Relaxed structures from a DFT study of the Ge vacancy at the perfect screw dislocation in Ge (Fd-3m)

They can include metastable forms and reference structures, such as a clean host or a free molecule. Learned potentials proposed many of the starting structures, and made any amorphous part.

The defect in the dipole's cell (Ge575, charge -2), relaxed in r2SCAN:
575
Lattice="21.2816 -19.7002 2.0054 20.7081 19.7002 -2.014 0 0 16.0607" pbc="T T T"
Ge 30.18 10.242 -1.02
Ge 27.851 9.451 -0.79
Ge 13.865 6.915 -0.658
Ge 13.864 9.377 -0.722
Ge 25.539 6.179 -0.585
Ge 16.183 10.217 -0.582
Ge 23.18 10.281 -0.577
Ge 25.488 13.582 -0.616
Ge 18.56 6.142 -0.489
Ge 20.877 6.982 -0.486
Ge 20.859 9.443 -0.527
Ge 16.172 12.68 -0.544
Ge 23.165 12.744 -0.52
Ge 18.49 13.515 -0.471
Ge 18.598 3.683 -0.344
Ge 18.456 15.975 -0.332
Ge 20.766 16.824 -0.312
Ge 20.692 19.28 -0.054
Ge 16.459 0.383 -0.029
Ge 40.773 0.404 0.007
Ge 14.199 -0.472 0.053
Ge 5.829 0.469 0.086
Ge 28.543 -0.344 0.191
Ge 25.816 -3.634 0.442
Ge 14.12 -2.936 0.374
Ge 5.71 2.919 0.374
Ge 36.041 3.634 0.395
Ge 33.721 2.787 0.503
Ge 8.045 3.67 0.631
Ge 11.829 -6.297 0.741
Ge 11.839 -3.876 0.666
Ge 28.147 -2.792 0.665
Ge 8.045 6.151 0.736
Ge 31.36 6.931 0.838
Ge 30.452 -6.955 0.888
Ge 31.359 9.399 0.931
Ge 30.461 -9.425 0.961
Ge 10.356 9.426 1.018
Ge 9.476 -6.996 1.074
Ge 29.078 3.623 1.094
Ge 29.045 6.101 1.12
Ge 10.36 6.957 1.094
Ge 32.751 -6.102 1.226
Ge 12.688 10.217 1.236
Ge 32.708 -3.601 1.314
Ge 26.685 10.273 1.263
Ge 26.677 12.745 1.336
Ge 7.061 -2.779 1.436
Ge 12.757 2.8 1.407
Ge 15.051 6.114 1.399
Ge 24.373 6.998 1.436
Ge 17.358 9.409 1.442
Ge 24.355 9.46 1.41
Ge 14.994 13.505 1.448
Ge 26.756 2.848 1.521
Ge 22.052 6.165 1.528
Ge 17.373 6.948 1.49
Ge 19.678 10.247 1.48
Ge 19.66 12.707 1.529
Ge 21.977 13.546 1.514
Ge 4.745 -3.647 1.559
Ge 35.057 -2.901 1.594
Ge 15.075 3.651 1.551
Ge 10.756 -0.567 1.676
Ge 19.776 2.859 1.698
Ge 22.086 3.703 1.663
Ge 21.938 16.005 1.663
Ge 34.879 -0.449 1.888
Ge 26.816 0.383 1.886
Ge 17.559 -0.448 2.039
Ge 24.497 -0.407 1.967
Ge 2.272 0.436 1.988
Ge 12.975 0.371 1.967
Ge 19.866 0.404 1.981
Ge 37.229 0.382 1.991
Ge 6.969 -0.343 2.116
Ge 20.024 -16.839 2.272
Ge 22.333 -15.987 2.295
Ge 22.255 -3.695 2.311
Ge 17.603 -2.907 2.281
Ge 37.233 2.832 2.347
Ge 22.315 -13.528 2.432
Ge 19.962 -6.997 2.441
Ge 15.294 -3.755 2.383
Ge 24.564 -2.85 2.362
Ge 4.536 3.738 2.388
Ge 17.649 -12.762 2.472
Ge 24.63 -12.687 2.512
Ge 17.649 -10.301 2.524
Ge 24.633 -10.226 2.548
Ge 19.966 -9.457 2.484
Ge 15.302 -6.214 2.52
Ge 22.277 -6.153 2.455
Ge 15.329 -13.601 2.557
Ge 26.961 -6.924 2.638
Ge 10.626 -2.895 2.612
Ge 32.506 3.6 2.631
Ge 12.983 -9.509 2.723
Ge 26.949 -9.381 2.695
Ge 12.989 -7.056 2.735
Ge 29.333 -3.686 2.751
Ge 9.2 3.006 2.765
Ge 32.53 6.073 2.784
Ge 29.301 -6.143 2.86
Ge 30.049 0.371 2.861
Ge 9.1 0.595 3.049
Ge 30.18 10.243 2.993
Ge 30.176 2.817 3.104
Ge 33.959 -7.022 3.231
Ge 8.3 -6.137 3.153
Ge 11.549 6.118 3.174
Ge 27.883 6.932 3.196
Ge 27.862 9.415 3.223
Ge 8.314 -3.661 3.279
Ge 11.554 3.645 3.316
Ge 13.857 9.411 3.299
Ge 31.626 -2.865 3.41
Ge 25.548 6.162 3.426
Ge 13.872 6.942 3.364
Ge 16.184 10.226 3.433
Ge 23.175 10.273 3.433
Ge 25.482 13.571 3.384
Ge 25.582 3.698 3.536
Ge 18.55 6.134 3.522
Ge 20.87 6.975 3.523
Ge 20.853 9.436 3.484
Ge 16.166 12.687 3.468
Ge 23.16 12.735 3.491
Ge 18.484 13.523 3.545
Ge 36.249 -3.733 3.592
Ge 3.537 -2.841 3.628
Ge 16.27 2.824 3.619
Ge 38.563 -2.902 3.698
Ge 23.266 2.88 3.686
Ge 18.585 3.672 3.665
Ge 18.451 15.984 3.687
Ge 20.76 16.828 3.708
Ge 38.492 -0.444 3.937
Ge 3.368 -0.395 3.984
Ge 21.05 -0.421 4.009
Ge 27.98 -0.358 3.98
Ge 16.32 0.376 3.991
Ge 23.351 0.425 3.96
Ge 40.804 0.403 3.99
Ge 20.672 19.282 3.989
Ge 13.999 -0.488 4.1
Ge 33.907 0.349 4.06
Ge 5.629 0.456 4.067
Ge 23.512 -16.81 4.275
Ge 18.843 -16.029 4.314
Ge 18.773 -3.729 4.306
Ge 21.081 -2.876 4.283
Ge 21.143 -12.723 4.45
Ge 18.792 -6.188 4.441
Ge 25.751 -3.655 4.442
Ge 14.115 -2.939 4.388
Ge 31.675 -0.547 4.414
Ge 5.708 2.92 4.39
Ge 36.045 3.639 4.42
Ge 18.826 -13.568 4.456
Ge 25.803 -13.505 4.522
Ge 21.138 -10.262 4.494
Ge 16.474 -9.493 4.547
Ge 23.456 -9.421 4.54
Ge 16.477 -7.032 4.516
Ge 23.452 -6.96 4.491
Ge 33.726 2.789 4.549
Ge 14.149 -12.802 4.615
Ge 25.769 -6.118 4.595
Ge 11.781 -3.693 4.641
Ge 28.06 -2.794 4.581
Ge 28.125 -12.69 4.7
Ge 14.159 -10.344 4.684
Ge 28.128 -10.233 4.719
Ge 11.781 -6.175 4.741
Ge 7.988 3.857 4.687
Ge 8 6.277 4.769
Ge 30.471 -7.005 4.922
Ge 31.353 6.932 4.854
Ge 31.355 9.4 4.943
Ge 30.459 -9.459 4.986
Ge 10.365 9.422 5.044
Ge 9.467 -6.986 5.096
Ge 10.357 6.963 5.11
Ge 29.058 3.611 5.236
Ge 29.044 6.1 5.187
Ge 32.822 -6.301 5.251
Ge 32.823 -3.884 5.331
Ge 12.693 10.21 5.294
Ge 26.673 10.281 5.255
Ge 26.663 12.746 5.343
Ge 7.069 -2.82 5.417
Ge 15.049 6.102 5.415
Ge 24.366 6.993 5.44
Ge 24.352 9.455 5.418
Ge 12.768 2.763 5.454
Ge 22.047 6.164 5.536
Ge 17.373 6.942 5.507
Ge 17.357 9.407 5.456
Ge 19.679 10.246 5.494
Ge 19.661 12.709 5.541
Ge 15.008 13.49 5.484
Ge 21.982 13.55 5.526
Ge 4.749 -3.666 5.56
Ge 35.095 -2.936 5.623
Ge 26.721 2.892 5.575
Ge 15.085 3.631 5.573
Ge 9.068 0.548 5.693
Ge 19.768 2.859 5.706
Ge 22.079 3.704 5.67
Ge 21.945 16.012 5.676
Ge 26.793 0.447 5.944
Ge 17.557 -0.453 5.999
Ge 35.162 -0.472 5.959
Ge 6.849 -0.391 5.982
Ge 24.491 -0.397 6.024
Ge 19.847 0.403 5.962
Ge 37.42 0.375 6.023
Ge 12.864 0.327 6.131
Ge 2.27 0.435 6.054
Ge 20.032 -16.842 6.28
Ge 22.341 -15.996 6.306
Ge 22.249 -3.692 6.332
Ge 17.594 -2.908 6.286
Ge 22.322 -13.536 6.445
Ge 15.288 -3.759 6.401
Ge 24.559 -2.844 6.387
Ge 37.262 2.822 6.354
Ge 4.535 3.738 6.4
Ge 17.65 -12.758 6.489
Ge 24.637 -12.694 6.527
Ge 17.647 -10.298 6.541
Ge 19.965 -9.455 6.502
Ge 19.959 -6.995 6.461
Ge 15.301 -6.218 6.527
Ge 22.274 -6.151 6.474
Ge 15.332 -13.6 6.585
Ge 24.63 -10.235 6.563
Ge 26.949 -6.956 6.641
Ge 9.2 2.872 6.633
Ge 12.976 -9.503 6.709
Ge 26.956 -9.42 6.703
Ge 12.98 -7.041 6.698
Ge 29.262 -3.674 6.707
Ge 32.503 3.621 6.68
Ge 29.274 -6.142 6.846
Ge 10.629 -3.023 6.775
Ge 32.521 6.098 6.805
Ge 31.735 -0.637 7.004
Ge 30.176 10.245 7.006
Ge 10.73 -0.612 7.061
Ge 8.28 -6.136 7.174
Ge 11.531 6.106 7.186
Ge 27.843 7.014 7.194
Ge 27.842 9.466 7.224
Ge 33.973 -7.036 7.321
Ge 8.276 -3.665 7.324
Ge 31.615 -3.045 7.26
Ge 30.183 2.848 7.292
Ge 11.514 3.632 7.303
Ge 13.866 9.375 7.325
Ge 25.53 6.187 7.444
Ge 13.867 6.912 7.382
Ge 23.181 10.279 7.445
Ge 25.488 13.58 7.402
Ge 18.562 6.141 7.539
Ge 20.88 6.978 7.541
Ge 20.86 9.44 7.5
Ge 16.186 10.213 7.455
Ge 16.175 12.675 7.496
Ge 23.164 12.742 7.506
Ge 36.265 -3.752 7.624
Ge 3.554 -2.842 7.635
Ge 16.293 2.831 7.646
Ge 25.548 3.729 7.578
Ge 18.491 13.514 7.566
Ge 38.569 -2.907 7.731
Ge 23.238 2.889 7.703
Ge 18.602 3.681 7.686
Ge 18.456 15.974 7.711
Ge 20.765 16.824 7.725
Ge 33.846 0.311 7.93
Ge 38.513 -0.453 8.021
Ge 3.498 -0.393 8.01
Ge 20.979 -0.419 8.022
Ge 16.47 0.384 8.002
Ge 23.272 0.433 7.973
Ge 40.796 0.404 8.041
Ge 20.685 19.279 7.994
Ge 14.206 -0.471 8.083
Ge 27.839 -0.396 8.053
Ge 5.822 0.47 8.118
Ge 23.508 -16.806 8.3
Ge 18.86 -16.022 8.325
Ge 18.761 -3.724 8.32
Ge 21.066 -2.875 8.299
Ge 30.056 0.547 8.299
Ge 14.123 -2.935 8.405
Ge 5.708 2.919 8.405
Ge 36.063 3.624 8.422
Ge 18.835 -13.564 8.468
Ge 25.807 -13.503 8.547
Ge 21.149 -12.721 8.461
Ge 21.142 -10.262 8.507
Ge 16.467 -7.029 8.533
Ge 23.452 -6.96 8.506
Ge 18.781 -6.185 8.457
Ge 25.748 -3.663 8.458
Ge 33.749 2.759 8.54
Ge 14.143 -12.78 8.632
Ge 16.471 -9.49 8.564
Ge 23.458 -9.42 8.554
Ge 25.771 -6.125 8.605
Ge 28.065 -2.822 8.616
Ge 14.144 -10.31 8.696
Ge 11.841 -3.875 8.695
Ge 8.044 3.669 8.662
Ge 28.121 -12.666 8.767
Ge 28.124 -10.213 8.765
Ge 11.829 -6.296 8.77
Ge 8.045 6.149 8.768
Ge 30.457 -6.97 8.926
Ge 31.355 6.966 8.88
Ge 30.461 -9.438 8.996
Ge 31.362 9.428 8.962
Ge 9.474 -6.993 9.101
Ge 10.361 6.953 9.128
Ge 10.357 9.421 9.053
Ge 28.993 3.856 9.233
Ge 28.999 6.274 9.192
Ge 32.773 -6.17 9.278
Ge 12.686 10.217 9.288
Ge 26.68 10.289 9.285
Ge 32.757 -3.696 9.389
Ge 12.76 2.799 9.439
Ge 15.055 6.111 9.434
Ge 24.354 9.469 9.437
Ge 26.674 12.756 9.36
Ge 7.06 -2.779 9.463
Ge 17.377 6.945 9.523
Ge 24.368 7.008 9.467
Ge 17.363 9.406 9.476
Ge 19.682 10.244 9.511
Ge 14.996 13.497 9.494
Ge 21.98 13.544 9.544
Ge 4.744 -3.649 9.584
Ge 35.088 -2.933 9.637
Ge 26.718 2.92 9.59
Ge 15.079 3.648 9.585
Ge 22.052 6.166 9.56
Ge 19.664 12.704 9.563
Ge 10.759 -0.566 9.704
Ge 19.778 2.86 9.734
Ge 22.088 3.705 9.706
Ge 21.94 16.003 9.696
Ge 34.969 -0.485 9.962
Ge 24.386 -0.389 10.039
Ge 2.267 0.436 10.029
Ge 12.979 0.371 9.997
Ge 19.867 0.408 10.037
Ge 37.285 0.374 10.037
Ge 26.642 0.461 9.971
Ge 17.56 -0.446 10.081
Ge 6.967 -0.343 10.145
Ge 20.034 -16.838 10.3
Ge 22.34 -15.985 10.325
Ge 22.245 -3.692 10.345
Ge 17.607 -2.905 10.317
Ge 15.297 -3.75 10.416
Ge 24.548 -2.837 10.397
Ge 37.256 2.827 10.376
Ge 4.536 3.74 10.42
Ge 22.319 -13.525 10.462
Ge 17.654 -12.763 10.5
Ge 24.633 -12.684 10.542
Ge 19.966 -9.457 10.514
Ge 19.959 -6.996 10.472
Ge 22.272 -6.151 10.487
Ge 15.334 -13.607 10.587
Ge 17.649 -10.301 10.554
Ge 24.634 -10.222 10.579
Ge 15.305 -6.208 10.552
Ge 10.627 -2.892 10.641
Ge 26.949 -9.376 10.724
Ge 26.954 -6.917 10.664
Ge 32.551 3.642 10.664
Ge 12.987 -9.495 10.755
Ge 12.992 -7.044 10.765
Ge 29.294 -3.637 10.757
Ge 9.2 3.006 10.796
Ge 32.55 6.112 10.81
Ge 29.288 -6.113 10.865
Ge 30.079 0.624 10.889
Ge 30.18 10.268 11.027
Ge 9.1 0.595 11.076
Ge 8.3 -6.131 11.18
Ge 30.187 3.032 11.162
Ge 11.55 6.116 11.207
Ge 33.957 -7.021 11.304
Ge 8.315 -3.657 11.306
Ge 11.554 3.643 11.348
Ge 27.854 7.029 11.266
Ge 13.859 9.409 11.34
Ge 27.848 9.484 11.27
Ge 31.596 -2.84 11.385
Ge 13.873 6.94 11.399
Ge 25.486 13.569 11.417
Ge 25.538 6.198 11.47
Ge 20.857 9.436 11.516
Ge 16.186 10.222 11.468
Ge 23.177 10.275 11.465
Ge 16.168 12.683 11.509
Ge 23.164 12.736 11.521
Ge 25.576 3.742 11.61
Ge 18.553 6.134 11.555
Ge 20.871 6.976 11.558
Ge 18.486 13.521 11.579
Ge 36.246 -3.744 11.651
Ge 38.557 -2.904 11.743
Ge 3.539 -2.844 11.659
Ge 16.273 2.823 11.652
Ge 23.27 2.892 11.736
Ge 18.587 3.673 11.701
Ge 18.449 15.982 11.725
Ge 20.759 16.826 11.742
Ge 27.984 -0.283 11.935
Ge 3.37 -0.398 12.018
Ge 38.471 -0.448 12.015
Ge 16.32 0.376 12.029
Ge 40.788 0.4 12.046
Ge 20.672 19.281 12.029
Ge 13.999 -0.486 12.134
Ge 21.062 -0.407 12.078
Ge 23.366 0.442 12.072
Ge 33.901 0.368 12.079
Ge 5.63 0.457 12.099
Ge 23.511 -16.809 12.308
Ge 18.858 -16.026 12.342
Ge 18.785 -3.72 12.342
Ge 21.096 -2.865 12.329
Ge 31.651 -0.512 12.336
Ge 14.118 -2.934 12.42
Ge 5.708 2.921 12.422
Ge 36.071 3.651 12.437
Ge 18.834 -13.564 12.486
Ge 21.149 -12.717 12.48
Ge 21.144 -10.255 12.525
Ge 16.485 -7.021 12.547
Ge 23.46 -6.946 12.521
Ge 18.8 -6.18 12.475
Ge 25.758 -3.623 12.471
Ge 25.804 -13.502 12.554
Ge 14.168 -12.781 12.641
Ge 16.484 -9.482 12.578
Ge 23.462 -9.41 12.571
Ge 25.777 -6.094 12.624
Ge 28.064 -2.741 12.61
Ge 33.761 2.815 12.58
Ge 28.127 -12.684 12.73
Ge 14.169 -10.326 12.712
Ge 28.128 -10.225 12.748
Ge 11.783 -3.684 12.671
Ge 7.989 3.86 12.717
Ge 11.784 -6.163 12.772
Ge 8 6.281 12.798
Ge 30.455 -6.977 12.94
Ge 31.374 6.967 12.885
Ge 30.457 -9.439 13.006
Ge 31.366 9.427 12.97
Ge 9.469 -6.967 13.127
Ge 10.356 6.973 13.135
Ge 10.36 9.435 13.067
Ge 29.057 6.176 13.214
Ge 32.784 -6.221 13.291
Ge 29.103 3.716 13.299
Ge 12.683 10.237 13.317
Ge 26.67 10.297 13.314
Ge 32.747 -3.776 13.388
Ge 7.072 -2.819 13.447
Ge 15.052 6.097 13.445
Ge 26.662 12.757 13.388
Ge 12.768 2.762 13.485
Ge 17.373 6.941 13.539
Ge 24.363 7.007 13.486
Ge 17.361 9.405 13.488
Ge 24.35 9.466 13.457
Ge 19.682 10.245 13.525
Ge 14.996 13.503 13.51
Ge 4.753 -3.668 13.591
Ge 26.782 2.917 13.603
Ge 15.085 3.628 13.603
Ge 22.046 6.169 13.573
Ge 19.666 12.707 13.572
Ge 21.986 13.548 13.557
Ge 35.054 -2.918 13.659
Ge 9.07 0.549 13.721
Ge 19.77 2.862 13.742
Ge 22.079 3.711 13.713
Ge 21.95 16.01 13.705
Ge 6.852 -0.391 14.011
Ge 17.557 -0.449 14.038
Ge 19.846 0.408 14.012
Ge 35.02 -0.466 14.055
Ge 24.683 -0.338 14.088
Ge 2.271 0.433 14.09
Ge 37.319 0.373 14.084
Ge 27.081 0.507 14.103
Ge 12.859 0.327 14.163
Ge 20.029 -16.844 14.318
Ge 22.339 -15.997 14.339
Ge 17.599 -2.904 14.32
Ge 15.293 -3.753 14.432
Ge 22.294 -3.663 14.37
Ge 24.614 -2.797 14.439
Ge 37.246 2.826 14.395
Ge 4.534 3.739 14.431
Ge 22.321 -13.535 14.477
Ge 17.661 -12.748 14.517
Ge 19.976 -9.442 14.533
Ge 19.977 -6.979 14.493
Ge 22.296 -6.129 14.508
Ge 15.346 -13.588 14.611
Ge 24.637 -12.691 14.558
Ge 17.659 -10.286 14.571
Ge 24.632 -10.231 14.594
Ge 15.308 -6.21 14.558
Ge 12.986 -9.486 14.738
Ge 26.956 -9.412 14.732
Ge 12.986 -7.028 14.728
Ge 26.95 -6.946 14.671
Ge 9.201 2.873 14.662
Ge 32.518 3.657 14.661
Ge 29.255 -3.654 14.754
Ge 10.629 -3.021 14.806
Ge 32.55 6.119 14.822
Ge 29.266 -6.121 14.867
Ge 31.17 -0.239 14.988
Ge 10.728 -0.611 15.094
Ge 30.31 2.567 15.103
Ge 8.28 -6.132 15.21
Ge 11.529 6.111 15.212
Ge 27.861 6.992 15.25
Ge 33.95 -6.998 15.342
Ge 31.528 -2.773 15.268
Ge 11.513 3.636 15.33
Ge 8.276 -3.661 15.357
Ge 25.572 3.722 15.6
Ge 36.241 -3.738 15.652
Ge 3.559 -2.845 15.665
Ge 16.29 2.83 15.677
Ge 23.259 2.891 15.733
Ge 38.551 -2.902 15.76
Ge 3.508 -0.395 16.039
Ge 21.027 -0.413 16.046
Ge 38.478 -0.447 16.049
Ge 33.564 0.348 15.984
Ge 23.342 0.433 15.992
Ge 23.507 -16.807 16.333
Ge 18.774 -3.716 16.349
Ge 21.083 -2.867 16.329
Ge 18.849 -16.025 16.359
Ge 18.832 -13.564 16.5
Ge 21.147 -12.719 16.491
Ge 21.147 -10.258 16.538
Ge 23.471 -6.948 16.539
Ge 18.791 -6.176 16.486
Ge 25.807 -13.501 16.577
Ge 16.481 -9.478 16.593
Ge 23.464 -9.411 16.585
Ge 16.476 -7.02 16.562
Ge 25.793 -6.103 16.639
Ge 14.16 -12.76 16.655
Ge 14.157 -10.296 16.723
Ge 28.121 -12.662 16.796
Ge 28.126 -10.207 16.793
